Relaxed structures from a DFT study of Ti(C2H5)CpCl2 adsorbed on Al-terminated γ-TiAl(110)

They can include metastable forms and reference structures, such as a clean host or a free molecule. Learned potentials proposed many of the starting structures, and made any amorphous part.

A slab (Al64C7Cl2H10Ti49, net moment 0.5 μB), relaxed in rev-vdW-DF2 with the first 64 atoms held:
132
Lattice="13.8647 0 0 -4.3372 13.1689 0 0 0 27.5" pbc="T T F"
Al 5.795 0.823 6
Al 12.727 0.823 6
Al 3.519 2.469 6
Al 10.452 2.469 6
Al 1.244 4.115 6
Al 8.177 4.115 6
Al -1.031 5.761 6
Al 5.901 5.761 6
Al 3.626 7.407 6
Al 10.559 7.407 6
Al 1.351 9.054 6
Al 8.283 9.054 6
Al -0.924 10.7 6
Al 6.008 10.7 6
Al -3.2 12.346 6
Al 3.733 12.346 6
Ti 3.466 0 7.404
Ti 10.399 0 7.404
Ti 1.191 1.646 7.404
Ti 8.123 1.646 7.404
Ti -1.084 3.292 7.404
Ti 5.848 3.292 7.404
Ti 3.573 4.938 7.404
Ti 10.505 4.938 7.404
Ti 1.298 6.584 7.404
Ti 8.23 6.584 7.404
Ti -0.978 8.23 7.404
Ti 5.955 8.23 7.404
Ti -3.253 9.877 7.404
Ti 3.679 9.877 7.404
Ti 1.404 11.523 7.404
Ti 8.337 11.523 7.404
Al 5.795 0.823 8.808
Al 12.727 0.823 8.808
Al 3.519 2.469 8.808
Al 10.452 2.469 8.808
Al 1.244 4.115 8.808
Al 8.177 4.115 8.808
Al -1.031 5.761 8.808
Al 5.901 5.761 8.808
Al 3.626 7.407 8.808
Al 10.559 7.407 8.808
Al 1.351 9.054 8.808
Al 8.283 9.054 8.808
Al -0.924 10.7 8.808
Al 6.008 10.7 8.808
Al -3.2 12.346 8.808
Al 3.733 12.346 8.808
Ti 3.466 0 10.212
Ti 10.399 0 10.212
Ti 1.191 1.646 10.212
Ti 8.123 1.646 10.212
Ti -1.084 3.292 10.212
Ti 5.848 3.292 10.212
Ti 3.573 4.938 10.212
Ti 10.505 4.938 10.212
Ti 1.298 6.584 10.212
Ti 8.23 6.584 10.212
Ti -0.978 8.23 10.212
Ti 5.955 8.23 10.212
Ti -3.253 9.877 10.212
Ti 3.679 9.877 10.212
Ti 1.404 11.523 10.212
Ti 8.337 11.523 10.212
Al 5.801 0.82 11.619
Al 12.732 0.824 11.635
Al 3.518 2.482 11.628
Al 10.458 2.465 11.629
Al 1.253 4.13 11.635
Al 8.176 4.108 11.626
Al 5.894 5.749 11.625
Al -1.035 5.768 11.622
Al 3.624 7.396 11.632
Al 10.553 7.411 11.631
Al 1.346 9.057 11.622
Al 8.279 9.052 11.638
Al -0.929 10.71 11.631
Al 6.009 10.689 11.638
Al 3.74 12.335 11.63
Al -3.197 12.354 11.636
Ti 8.136 1.633 13.039
Ti 1.204 1.671 13.047
Ti -1.075 3.304 13.047
Ti 5.836 3.269 13.035
Ti 10.497 4.931 13.04
Ti 1.3 6.609 13.044
Ti 8.216 6.57 13.049
Ti -0.986 8.245 13.043
Ti 1.407 11.524 13.033
Ti 3.482 0.038 13.056
Ti 3.567 4.938 13.106
Ti 5.936 8.197 13.061
Ti 3.669 9.841 13.059
Ti 10.605 9.889 13.06
Ti 8.342 11.525 13.067
Ti 6.072 13.155 13.057
Al 5.824 0.81 14.342
Al -1.05 5.771 14.324
Al 1.333 9.072 14.346
Al 12.742 0.837 14.371
Al 10.462 2.466 14.362
Al 1.247 4.149 14.386
Al 8.174 4.097 14.353
Al 5.906 5.721 14.354
Al 10.548 7.407 14.36
Al 8.271 9.041 14.37
Al -0.924 10.724 14.359
Al 5.997 10.67 14.376
Al 3.74 12.326 14.358
Al -3.181 12.379 14.377
Al 3.523 2.474 14.521
Al 3.625 7.399 14.505
H 0.005 3.74 16.711
Cl 3.635 2.509 16.837
Cl 3.557 7.23 16.843
H 0.309 6.433 16.93
H 5.97 4.07 16.994
Ti 2.888 4.869 17.151
H 5.986 5.85 17.158
C 0.6 4.269 17.454
C 0.718 5.679 17.601
C 5.88 4.901 17.712
H 6.762 4.837 18.378
C 1.335 3.662 18.507
C 4.58 4.846 18.512
H 1.46 2.594 18.657
C 1.513 5.933 18.747
H 4.554 3.935 19.13
H 1.814 6.912 19.108
H 4.503 5.714 19.186
C 1.898 4.687 19.304
H 2.514 4.545 20.185

A slab (Al64C7Cl2H10Ti49), relaxed in rev-vdW-DF2 with the first 64 atoms held:
132
Lattice="13.8647 0 0 -4.3372 13.1689 0 0 0 27.5" pbc="T T F"
Al 5.795 0.823 6
Al 12.727 0.823 6
Al 3.519 2.469 6
Al 10.452 2.469 6
Al 1.244 4.115 6
Al 8.177 4.115 6
Al -1.031 5.761 6
Al 5.901 5.761 6
Al 3.626 7.407 6
Al 10.559 7.407 6
Al 1.351 9.054 6
Al 8.283 9.054 6
Al -0.924 10.7 6
Al 6.008 10.7 6
Al -3.2 12.346 6
Al 3.733 12.346 6
Ti 3.466 0 7.404
Ti 10.399 0 7.404
Ti 1.191 1.646 7.404
Ti 8.123 1.646 7.404
Ti -1.084 3.292 7.404
Ti 5.848 3.292 7.404
Ti 3.573 4.938 7.404
Ti 10.505 4.938 7.404
Ti 1.298 6.584 7.404
Ti 8.23 6.584 7.404
Ti -0.978 8.23 7.404
Ti 5.955 8.23 7.404
Ti -3.253 9.877 7.404
Ti 3.679 9.877 7.404
Ti 1.404 11.523 7.404
Ti 8.337 11.523 7.404
Al 5.795 0.823 8.808
Al 12.727 0.823 8.808
Al 3.519 2.469 8.808
Al 10.452 2.469 8.808
Al 1.244 4.115 8.808
Al 8.177 4.115 8.808
Al -1.031 5.761 8.808
Al 5.901 5.761 8.808
Al 3.626 7.407 8.808
Al 10.559 7.407 8.808
Al 1.351 9.054 8.808
Al 8.283 9.054 8.808
Al -0.924 10.7 8.808
Al 6.008 10.7 8.808
Al -3.2 12.346 8.808
Al 3.733 12.346 8.808
Ti 3.466 0 10.212
Ti 10.399 0 10.212
Ti 1.191 1.646 10.212
Ti 8.123 1.646 10.212
Ti -1.084 3.292 10.212
Ti 5.848 3.292 10.212
Ti 3.573 4.938 10.212
Ti 10.505 4.938 10.212
Ti 1.298 6.584 10.212
Ti 8.23 6.584 10.212
Ti -0.978 8.23 10.212
Ti 5.955 8.23 10.212
Ti -3.253 9.877 10.212
Ti 3.679 9.877 10.212
Ti 1.404 11.523 10.212
Ti 8.337 11.523 10.212
Al 5.795 0.804 11.619
Al 12.72 0.841 11.616
Al 3.519 2.453 11.611
Al 10.438 2.508 11.634
Al 1.237 4.109 11.601
Al 5.922 5.747 11.638
Al -1.058 5.768 11.627
Al 3.628 7.391 11.628
Al 1.367 9.043 11.62
Al 8.283 9.044 11.642
Al -0.916 10.701 11.616
Al 6.014 10.705 11.637
Al 3.742 12.33 11.629
Al -3.195 12.351 11.615
Al 8.18 4.143 11.657
Al 10.541 7.42 11.657
Ti 1.191 1.645 13.012
Ti 8.104 1.594 13.029
Ti 5.825 3.235 13.04
Ti 12.768 3.319 12.978
Ti 3.538 4.892 13.007
Ti -0.922 8.245 13.012
Ti 5.952 8.206 13.018
Ti 3.691 9.841 13.048
Ti -3.243 9.895 13.033
Ti 1.414 11.492 13.043
Ti 8.347 11.599 13.039
Ti -0.862 13.153 13.033
Ti 10.405 0.049 13.063
Ti 1.278 6.553 13.051
Ti 10.462 5.045 13.153
Ti 8.254 6.609 13.333
Al 10.456 2.551 14.347
Al 1.232 4.08 14.326
Al 5.779 5.652 14.312
Al 3.631 7.373 14.349
Al 6.01 10.704 14.345
Al -3.187 12.366 14.345
Al 5.797 0.79 14.369
Al 12.734 0.89 14.359
Al 3.507 2.438 14.35
Al 8.12 4.009 14.382
Al -1.015 5.756 14.448
Al 1.364 9.021 14.367
Al 8.338 9.241 14.356
Al -0.924 10.676 14.356
Al 3.744 12.318 14.362
Al 10.769 7.626 14.623
Cl 8.001 7.218 15.856
Ti 9.817 5.442 16.17
H 7.823 2.897 16.539
Cl -1.452 5.171 16.626
H -1.87 7.849 16.747
C 10.891 7.833 16.695
H -3.198 10.007 16.658
C 8.419 3.648 17.062
H 10.404 2.618 17.297
C 10.331 9.145 17.256
H 9.23 9.171 17.266
H 10.638 7.037 17.434
C 9.761 3.467 17.518
H 6.934 5.261 17.478
C 7.928 4.849 17.633
H 10.669 9.309 18.294
C 10.073 4.549 18.381
C 8.952 5.414 18.431
H 11.016 4.699 18.897
H 8.884 6.347 18.986

A slab (Al64C7Cl2H10Ti49, net moment 0.1 μB), relaxed in rev-vdW-DF2 with the first 64 atoms held:
132
Lattice="13.8647 0 0 -4.3372 13.1689 0 0 0 27.5" pbc="T T F"
Al 5.795 0.823 6
Al 12.727 0.823 6
Al 3.519 2.469 6
Al 10.452 2.469 6
Al 1.244 4.115 6
Al 8.177 4.115 6
Al -1.031 5.761 6
Al 5.901 5.761 6
Al 3.626 7.407 6
Al 10.559 7.407 6
Al 1.351 9.054 6
Al 8.283 9.054 6
Al -0.924 10.7 6
Al 6.008 10.7 6
Al -3.2 12.346 6
Al 3.733 12.346 6
Ti 3.466 0 7.404
Ti 10.399 0 7.404
Ti 1.191 1.646 7.404
Ti 8.123 1.646 7.404
Ti -1.084 3.292 7.404
Ti 5.848 3.292 7.404
Ti 3.573 4.938 7.404
Ti 10.505 4.938 7.404
Ti 1.298 6.584 7.404
Ti 8.23 6.584 7.404
Ti -0.978 8.23 7.404
Ti 5.955 8.23 7.404
Ti -3.253 9.877 7.404
Ti 3.679 9.877 7.404
Ti 1.404 11.523 7.404
Ti 8.337 11.523 7.404
Al 5.795 0.823 8.808
Al 12.727 0.823 8.808
Al 3.519 2.469 8.808
Al 10.452 2.469 8.808
Al 1.244 4.115 8.808
Al 8.177 4.115 8.808
Al -1.031 5.761 8.808
Al 5.901 5.761 8.808
Al 3.626 7.407 8.808
Al 10.559 7.407 8.808
Al 1.351 9.054 8.808
Al 8.283 9.054 8.808
Al -0.924 10.7 8.808
Al 6.008 10.7 8.808
Al -3.2 12.346 8.808
Al 3.733 12.346 8.808
Ti 3.466 0 10.212
Ti 10.399 0 10.212
Ti 1.191 1.646 10.212
Ti 8.123 1.646 10.212
Ti -1.084 3.292 10.212
Ti 5.848 3.292 10.212
Ti 3.573 4.938 10.212
Ti 10.505 4.938 10.212
Ti 1.298 6.584 10.212
Ti 8.23 6.584 10.212
Ti -0.978 8.23 10.212
Ti 5.955 8.23 10.212
Ti -3.253 9.877 10.212
Ti 3.679 9.877 10.212
Ti 1.404 11.523 10.212
Ti 8.337 11.523 10.212
Al 5.775 0.795 11.614
Al 12.704 0.853 11.617
Al 3.501 2.45 11.614
Al 10.425 2.51 11.635
Al 1.238 4.114 11.616
Al 5.948 5.747 11.635
Al -1.046 5.767 11.643
Al 3.661 7.394 11.617
Al 8.292 9.041 11.645
Al 1.367 9.051 11.612
Al -0.918 10.707 11.611
Al 6.008 10.693 11.618
Al 3.721 12.321 11.614
Al -3.207 12.362 11.611
Al 8.206 4.154 11.693
Al 10.558 7.41 11.656
Ti 8.05 1.568 13.03
Ti 1.141 1.653 13.035
Ti 5.802 3.198 13.03
Ti 12.745 3.318 13.022
Ti 3.585 4.894 13.001
Ti 1.373 6.592 13.012
Ti 5.989 8.202 13.024
Ti -0.947 8.252 13.018
Ti 3.701 9.828 13.037
Ti -3.243 9.915 13.014
Ti 1.396 11.49 13.038
Ti 8.322 11.599 13.011
Ti -0.898 13.15 13.037
Ti 6.015 13.167 13.003
Ti 10.525 5.074 13.36
Ti 8.342 6.638 13.358
Al 12.674 0.864 14.347
Al 3.481 2.439 14.35
Al 10.366 2.382 14.287
Al 1.26 4.12 14.323
Al 5.841 5.646 14.288
Al 3.68 7.367 14.348
Al 6.009 10.714 14.324
Al -3.224 12.367 14.348
Al 5.76 0.774 14.374
Al 8.108 4.013 14.4
Al -0.807 5.957 14.381
Al 1.375 9.035 14.353
Al 8.404 9.331 14.381
Al -0.937 10.682 14.355
Al 3.718 12.298 14.351
Al 10.764 7.715 14.671
Cl 11.638 4.851 15.933
Cl 7.796 7.608 15.907
Ti 9.342 5.718 16.242
H 7.499 3.101 16.651
H -1.886 7.605 16.817
C 10.886 7.771 16.751
H -2.841 9.954 16.781
C 8.04 3.891 17.174
C 10.537 9.141 17.345
H 9.456 9.346 17.32
H 6.482 5.477 17.424
H 10.053 2.972 17.509
H 10.508 7.008 17.472
C 7.483 5.112 17.644
C 9.361 3.793 17.689
C 8.456 5.766 18.441
H -2.998 9.223 18.395
C 9.619 4.946 18.472
H 8.335 6.729 18.933
H 10.547 5.166 18.994

A slab (Al64C7Cl2H10Ti49, net moment 0.2 μB), relaxed in rev-vdW-DF2 with the first 64 atoms held:
132
Lattice="13.8647 0 0 -4.3372 13.1689 0 0 0 27.5" pbc="T T F"
Al 5.795 0.823 6
Al 12.727 0.823 6
Al 3.519 2.469 6
Al 10.452 2.469 6
Al 1.244 4.115 6
Al 8.177 4.115 6
Al -1.031 5.761 6
Al 5.901 5.761 6
Al 3.626 7.407 6
Al 10.559 7.407 6
Al 1.351 9.054 6
Al 8.283 9.054 6
Al -0.924 10.7 6
Al 6.008 10.7 6
Al -3.2 12.346 6
Al 3.733 12.346 6
Ti 3.466 0 7.404
Ti 10.399 0 7.404
Ti 1.191 1.646 7.404
Ti 8.123 1.646 7.404
Ti -1.084 3.292 7.404
Ti 5.848 3.292 7.404
Ti 3.573 4.938 7.404
Ti 10.505 4.938 7.404
Ti 1.298 6.584 7.404
Ti 8.23 6.584 7.404
Ti -0.978 8.23 7.404
Ti 5.955 8.23 7.404
Ti -3.253 9.877 7.404
Ti 3.679 9.877 7.404
Ti 1.404 11.523 7.404
Ti 8.337 11.523 7.404
Al 5.795 0.823 8.808
Al 12.727 0.823 8.808
Al 3.519 2.469 8.808
Al 10.452 2.469 8.808
Al 1.244 4.115 8.808
Al 8.177 4.115 8.808
Al -1.031 5.761 8.808
Al 5.901 5.761 8.808
Al 3.626 7.407 8.808
Al 10.559 7.407 8.808
Al 1.351 9.054 8.808
Al 8.283 9.054 8.808
Al -0.924 10.7 8.808
Al 6.008 10.7 8.808
Al -3.2 12.346 8.808
Al 3.733 12.346 8.808
Ti 3.466 0 10.212
Ti 10.399 0 10.212
Ti 1.191 1.646 10.212
Ti 8.123 1.646 10.212
Ti -1.084 3.292 10.212
Ti 5.848 3.292 10.212
Ti 3.573 4.938 10.212
Ti 10.505 4.938 10.212
Ti 1.298 6.584 10.212
Ti 8.23 6.584 10.212
Ti -0.978 8.23 10.212
Ti 5.955 8.23 10.212
Ti -3.253 9.877 10.212
Ti 3.679 9.877 10.212
Ti 1.404 11.523 10.212
Ti 8.337 11.523 10.212
Al 5.799 0.824 11.63
Al 12.729 0.822 11.625
Al 3.516 2.468 11.629
Al 10.45 2.471 11.626
Al 1.237 4.11 11.634
Al 8.168 4.121 11.622
Al -1.035 5.753 11.635
Al 5.894 5.766 11.632
Al 3.623 7.409 11.637
Al 10.558 7.403 11.63
Al 1.354 9.051 11.636
Al 8.283 9.058 11.631
Al -0.918 10.694 11.631
Al 6.013 10.709 11.633
Al -3.192 12.339 11.621
Al 3.74 12.352 11.63
Ti 1.184 1.63 13.041
Ti 8.133 1.662 13.047
Ti 5.836 3.293 13.044
Ti 10.49 4.923 13.047
Ti 8.224 6.594 13.045
Ti -3.247 9.867 13.044
Ti -0.859 13.166 13.043
Ti 10.424 0.034 13.063
Ti 12.758 3.264 13.059
Ti 3.556 4.933 13.055
Ti 1.288 6.572 13.06
Ti -0.977 8.215 13.055
Ti 5.954 8.246 13.056
Ti 3.691 9.891 13.061
Ti 1.418 11.526 13.052
Ti 8.35 11.54 13.051
Al 8.152 4.13 14.345
Al -3.177 12.328 14.343
Al 5.803 0.829 14.364
Al 3.509 2.46 14.363
Al 1.223 4.09 14.37
Al -1.049 5.734 14.371
Al 5.89 5.768 14.362
Al 3.622 7.41 14.368
Al 10.555 7.396 14.364
Al 1.356 9.052 14.369
Al 8.288 9.064 14.365
Al -0.913 10.693 14.361
Al 6.024 10.723 14.368
Al 3.745 12.367 14.354
Al 12.746 0.819 14.453
Al 10.438 2.477 14.459
H 5.931 12.793 16.559
Cl 13.157 0.791 17.011
Cl 10.166 2.706 17.032
H 3.893 11.478 17.373
C 5.807 12.511 17.637
H 8.081 0.026 17.798
H 6.427 11.609 17.799
C 4.344 12.288 17.978
Ti 11.208 1.022 18.229
H 4.211 12.004 19.034
H -0.7 2.499 19.986
C 12.28 1.884 20.128
H 10.617 3.377 20.063
C 12.259 0.467 20.241
C 10.939 2.345 20.166
H 8.791 12.983 20.212
C 10.904 0.055 20.347
H 9.002 1.235 20.314
C 10.089 1.216 20.3
H 6.215 12.2 20.442

A slab (Al64C7Cl2H10Ti49), relaxed in rev-vdW-DF2 with the first 64 atoms held:
132
Lattice="13.8647 0 0 -4.3372 13.1689 0 0 0 27.5" pbc="T T F"
Al 5.795 0.823 6
Al 12.727 0.823 6
Al 3.519 2.469 6
Al 10.452 2.469 6
Al 1.244 4.115 6
Al 8.177 4.115 6
Al -1.031 5.761 6
Al 5.901 5.761 6
Al 3.626 7.407 6
Al 10.559 7.407 6
Al 1.351 9.054 6
Al 8.283 9.054 6
Al -0.924 10.7 6
Al 6.008 10.7 6
Al -3.2 12.346 6
Al 3.733 12.346 6
Ti 3.466 0 7.404
Ti 10.399 0 7.404
Ti 1.191 1.646 7.404
Ti 8.123 1.646 7.404
Ti -1.084 3.292 7.404
Ti 5.848 3.292 7.404
Ti 3.573 4.938 7.404
Ti 10.505 4.938 7.404
Ti 1.298 6.584 7.404
Ti 8.23 6.584 7.404
Ti -0.978 8.23 7.404
Ti 5.955 8.23 7.404
Ti -3.253 9.877 7.404
Ti 3.679 9.877 7.404
Ti 1.404 11.523 7.404
Ti 8.337 11.523 7.404
Al 5.795 0.823 8.808
Al 12.727 0.823 8.808
Al 3.519 2.469 8.808
Al 10.452 2.469 8.808
Al 1.244 4.115 8.808
Al 8.177 4.115 8.808
Al -1.031 5.761 8.808
Al 5.901 5.761 8.808
Al 3.626 7.407 8.808
Al 10.559 7.407 8.808
Al 1.351 9.054 8.808
Al 8.283 9.054 8.808
Al -0.924 10.7 8.808
Al 6.008 10.7 8.808
Al -3.2 12.346 8.808
Al 3.733 12.346 8.808
Ti 3.466 0 10.212
Ti 10.399 0 10.212
Ti 1.191 1.646 10.212
Ti 8.123 1.646 10.212
Ti -1.084 3.292 10.212
Ti 5.848 3.292 10.212
Ti 3.573 4.938 10.212
Ti 10.505 4.938 10.212
Ti 1.298 6.584 10.212
Ti 8.23 6.584 10.212
Ti -0.978 8.23 10.212
Ti 5.955 8.23 10.212
Ti -3.253 9.877 10.212
Ti 3.679 9.877 10.212
Ti 1.404 11.523 10.212
Ti 8.337 11.523 10.212
Al 5.788 0.817 11.602
Al 3.493 2.476 11.628
Al 10.473 2.455 11.637
Al 8.178 4.099 11.627
Al -1.032 5.752 11.641
Al 5.917 5.751 11.62
Al 3.633 7.409 11.616
Al 10.564 7.414 11.637
Al 8.292 9.038 11.629
Al 1.354 9.058 11.616
Al -0.932 10.718 11.616
Al 6.008 10.681 11.619
Al 3.732 12.33 11.612
Al -3.214 12.385 11.635
Al 12.731 0.851 11.655
Al 1.227 4.128 11.656
Ti 3.454 0.028 12.98
Ti 8.089 1.602 13.008
Ti 10.501 4.916 13.015
Ti 3.628 4.953 13.011
Ti 8.24 6.549 13.047
Ti 1.305 6.601 13.033
Ti 5.963 8.2 13.043
Ti -0.969 8.307 13.04
Ti 3.688 9.861 13.034
Ti 1.404 11.522 13.012
Ti 8.316 11.47 13.027
Ti 6.039 13.114 13.043
Ti 5.827 3.261 13.052
Ti -3.247 9.927 13.065
Ti 1.15 1.754 13.152
Ti -1.06 3.319 13.328
Al 5.783 0.788 14.327
Al 10.331 2.365 14.309
Al 8.181 4.083 14.349
Al 10.559 7.413 14.345
Al 1.363 9.073 14.345
Al -3.193 12.429 14.349
Al 12.67 0.719 14.368
Al 5.912 5.73 14.367
Al -0.98 5.946 14.358
Al 3.624 7.384 14.356
Al 8.293 9.026 14.362
Al 6.009 10.666 14.37
Al -0.917 10.766 14.36
Al 3.719 12.315 14.351
Al 3.535 2.464 14.452
Al 1.453 4.336 14.623
Cl 12.548 3.916 15.855
Ti 0.514 2.146 16.17
Cl 3.103 1.892 16.637
H 1.343 6.726 16.646
H 8.432 12.514 16.589
C 1.573 4.552 16.695
H 2.676 4.572 16.747
C 13.181 0.199 17.126
H 11.446 1.603 17.229
C 1.007 5.865 17.247
H -0.094 5.889 17.251
H 1.32 3.76 17.436
C 12.472 1.368 17.504
H -2.931 12.704 17.582
C 0.617 0.276 17.689
C -0.541 2.157 18.319
H 1.34 6.035 18.285
C 0.694 1.475 18.449
H -0.796 3.117 18.763
H 1.558 1.816 19.012

A slab (Al64C7Cl2H10Ti49), relaxed in rev-vdW-DF2 with the first 64 atoms held:
132
Lattice="13.8647 0 0 -4.3372 13.1689 0 0 0 27.5" pbc="T T F"
Al 5.795 0.823 6
Al 12.727 0.823 6
Al 3.519 2.469 6
Al 10.452 2.469 6
Al 1.244 4.115 6
Al 8.177 4.115 6
Al -1.031 5.761 6
Al 5.901 5.761 6
Al 3.626 7.407 6
Al 10.559 7.407 6
Al 1.351 9.054 6
Al 8.283 9.054 6
Al -0.924 10.7 6
Al 6.008 10.7 6
Al -3.2 12.346 6
Al 3.733 12.346 6
Ti 3.466 0 7.404
Ti 10.399 0 7.404
Ti 1.191 1.646 7.404
Ti 8.123 1.646 7.404
Ti -1.084 3.292 7.404
Ti 5.848 3.292 7.404
Ti 3.573 4.938 7.404
Ti 10.505 4.938 7.404
Ti 1.298 6.584 7.404
Ti 8.23 6.584 7.404
Ti -0.978 8.23 7.404
Ti 5.955 8.23 7.404
Ti -3.253 9.877 7.404
Ti 3.679 9.877 7.404
Ti 1.404 11.523 7.404
Ti 8.337 11.523 7.404
Al 5.795 0.823 8.808
Al 12.727 0.823 8.808
Al 3.519 2.469 8.808
Al 10.452 2.469 8.808
Al 1.244 4.115 8.808
Al 8.177 4.115 8.808
Al -1.031 5.761 8.808
Al 5.901 5.761 8.808
Al 3.626 7.407 8.808
Al 10.559 7.407 8.808
Al 1.351 9.054 8.808
Al 8.283 9.054 8.808
Al -0.924 10.7 8.808
Al 6.008 10.7 8.808
Al -3.2 12.346 8.808
Al 3.733 12.346 8.808
Ti 3.466 0 10.212
Ti 10.399 0 10.212
Ti 1.191 1.646 10.212
Ti 8.123 1.646 10.212
Ti -1.084 3.292 10.212
Ti 5.848 3.292 10.212
Ti 3.573 4.938 10.212
Ti 10.505 4.938 10.212
Ti 1.298 6.584 10.212
Ti 8.23 6.584 10.212
Ti -0.978 8.23 10.212
Ti 5.955 8.23 10.212
Ti -3.253 9.877 10.212
Ti 3.679 9.877 10.212
Ti 1.404 11.523 10.212
Ti 8.337 11.523 10.212
Al 5.794 0.832 11.643
Al 12.728 0.824 11.624
Al 3.525 2.47 11.619
Al 10.446 2.468 11.618
Al 1.245 4.123 11.613
Al 8.163 4.113 11.635
Al 5.908 5.742 11.638
Al -1.034 5.766 11.628
Al 3.625 7.4 11.623
Al 10.563 7.411 11.629
Al 1.35 9.058 11.63
Al 8.281 9.059 11.629
Al -0.919 10.7 11.631
Al 6.01 10.692 11.631
Al -3.2 12.347 11.626
Al 3.735 12.344 11.614
Ti 10.404 0.003 13.04
Ti 1.203 1.656 13.034
Ti 8.111 1.651 13.048
Ti 12.772 3.298 13.021
Ti 3.587 4.932 13.043
Ti 1.307 6.596 13.046
Ti 8.254 6.613 13.04
Ti 3.676 9.854 13.034
Ti -0.88 13.148 13.038
Ti 10.477 4.934 13.056
Ti -0.978 8.234 13.051
Ti 5.938 8.168 13.061
Ti -3.249 9.884 13.052
Ti 8.343 11.533 13.051
Ti 1.416 11.559 13.063
Ti 5.832 3.275 13.162
Al 10.464 2.462 14.335
Al 1.219 4.132 14.318
Al 1.348 9.067 14.349
Al 6.008 10.677 14.34
Al 3.759 12.318 14.313
Al 12.739 0.838 14.351
Al 3.441 2.43 14.421
Al -1.04 5.761 14.351
Al 10.558 7.409 14.373
Al 8.274 9.054 14.355
Al -0.911 10.712 14.374
Al -3.191 12.362 14.37
Al 8.212 4.149 14.456
Al 5.924 5.769 14.52
Al 3.638 7.418 14.469
Al 5.797 0.798 14.566
Ti 5.806 3.227 15.844
C 6.034 0.996 16.719
C 5.351 5.692 16.732
Cl 3.562 2.923 16.756
Cl 7.978 3.675 16.818
H 3.087 5.728 16.763
C 4.018 6.29 16.773
H 2.976 12.393 16.813
H 5.137 0.382 16.925
H 8.219 0.762 16.862
C 6.275 6.793 16.991
C 4.161 7.664 16.984
H 7.356 6.681 17.069
C 5.557 7.966 17.11
H 3.346 8.376 17.118
C 7.295 0.262 17.19
H 5.495 4.775 17.336
H 5.974 8.96 17.256
H 5.885 1.844 17.429
H 7.327 0.192 18.291
